Relaxed surfaces of La3Cu4Sn4 (Immm)

Miller indices refer to the conventional cell with roughly a = 4.6 Å, b = 7.1 Å, c = 15.2 Å. A slab's termination, or an adsorbate's site, needn't be the most stable one. Unless it was free, the lattice is the bulk crystal's, which may come from another functional.

A (011) slab (8 Cu, 6 La and 8 Sn atoms), relaxed in r2SCAN:
22
Lattice="4.6601 0 0 2.3301 8.4196 0 0 0 26.7382" pbc="T T F"
Sn 2.33 1.946 7.91
La 2.33 8.025 7.962
Cu 2.33 4.49 8.625
Sn 4.66 6.041 8.998
Cu 2.33 0.207 10.004
La 4.66 2.939 9.977
Cu 2.33 6.019 10.462
Sn 4.66 0.033 11.573
Sn 2.33 3.906 12.058
Cu 2.33 1.264 12.263
La 4.66 6.375 12.586
La 4.66 2.549 14.152
Cu 2.33 7.66 14.475
Sn 2.33 5.018 14.68
Sn 2.33 0.471 15.165
Cu 2.33 2.905 16.276
Cu 4.66 0.297 16.735
La 4.66 5.984 16.762
Sn 4.66 2.883 17.74
Cu 2.33 4.434 18.113
La 2.33 0.898 18.777
Sn 2.33 6.978 18.828

A (121) slab (16 Cu, 12 La and 16 Sn atoms), relaxed in r2SCAN:
44
Lattice="8.7361 0 0 -3.3834 10.407 0 0 0 25.6651" pbc="T T F"
Sn 1.637 2.875 8.279
La 0.078 0 8.45
Sn 5.866 1.434 8.369
Cu 1.933 9.326 8.365
La 0.679 6.005 8.497
Sn 3.781 7.504 8.558
La 4.484 4.248 9.011
Cu 6.341 7.055 9.032
Cu -0.81 3.004 9.186
Cu 3.397 1.221 9.413
Sn -0.511 8.875 9.386
Sn -1.635 5.028 10.841
Cu 6.334 2.367 10.88
Sn 2.836 6.359 11.039
La 2.096 9.642 11.206
Cu 2.235 0.162 11.351
Cu 0.222 6.954 11.426
La 1.278 3.56 11.483
Sn 8.389 0.784 11.614
La 5.737 7.865 11.756
Sn 4.065 1.99 12.165
Cu 4.646 4.704 12.217
Cu -0.917 5.898 13.448
Sn -0.336 8.613 13.5
La 6.728 2.737 13.909
Sn 4.076 9.819 14.051
Cu 3.507 3.649 14.24
La 2.451 7.043 14.183
Cu 4.877 0.033 14.314
La 1.633 0.96 14.459
Sn 0.893 4.244 14.626
Sn 5.364 5.575 14.824
Cu -2.605 8.236 14.785
Sn 4.24 1.728 16.279
Cu 0.332 9.382 16.252
Cu 4.539 7.598 16.479
Cu 6.124 3.548 16.633
La -0.755 6.355 16.654
Sn -0.052 3.099 17.107
La 7.034 0.196 17.215
La 3.049 4.597 17.169
Cu 1.796 1.276 17.3
Sn -2.137 9.169 17.296
Sn 2.092 7.727 17.386

A (010) slab (12 Cu, 9 La and 12 Sn atoms), relaxed in r2SCAN:
33
Lattice="4.6601 0 0 0 15.2797 0 0 0 26.9993" pbc="T T F"
Sn 0 7.64 7.548
Cu 0 5.583 9.153
Cu 0 9.697 9.153
La 2.33 7.64 9.788
La 0 2.179 10.141
La 0 13.101 10.141
Sn 2.33 4.365 10.154
Sn 2.33 10.914 10.154
Sn 2.33 0 11.012
Cu 0 5.044 11.462
Cu 0 10.235 11.462
Sn 0 7.64 12.058
Cu 2.33 2.411 12.236
Cu 2.33 12.869 12.236
La 0 0 13.5
Sn 0 3.242 13.5
La 2.33 5.596 13.5
La 2.33 9.684 13.5
Sn 0 12.038 13.5
Cu 2.33 2.411 14.763
Cu 2.33 12.869 14.763
Sn 0 7.64 14.942
Cu 0 5.044 15.538
Cu 0 10.235 15.538
Sn 2.33 0 15.988
Sn 2.33 4.365 16.846
Sn 2.33 10.914 16.846
La 0 2.179 16.858
La 0 13.101 16.858
La 2.33 7.64 17.211
Cu 0 5.583 17.846
Cu 0 9.697 17.846
Sn 0 7.64 19.451
